Relaxed crystal structures

FeCo2P (I-4), relaxed in PBE:
{"group": "I-4", "cell": {"a": 8.912, "c": 4.4}, "sites": [["Fe", "8g", 0.0823, 0.1079, 0.2186], ["Co", "8g", 0.3626, 0.0335, 0.9689], ["Co", "8g", 0.1665, 0.2201, 0.7421], ["P", "8g", 0.2936, 0.0493, 0.4811]]}
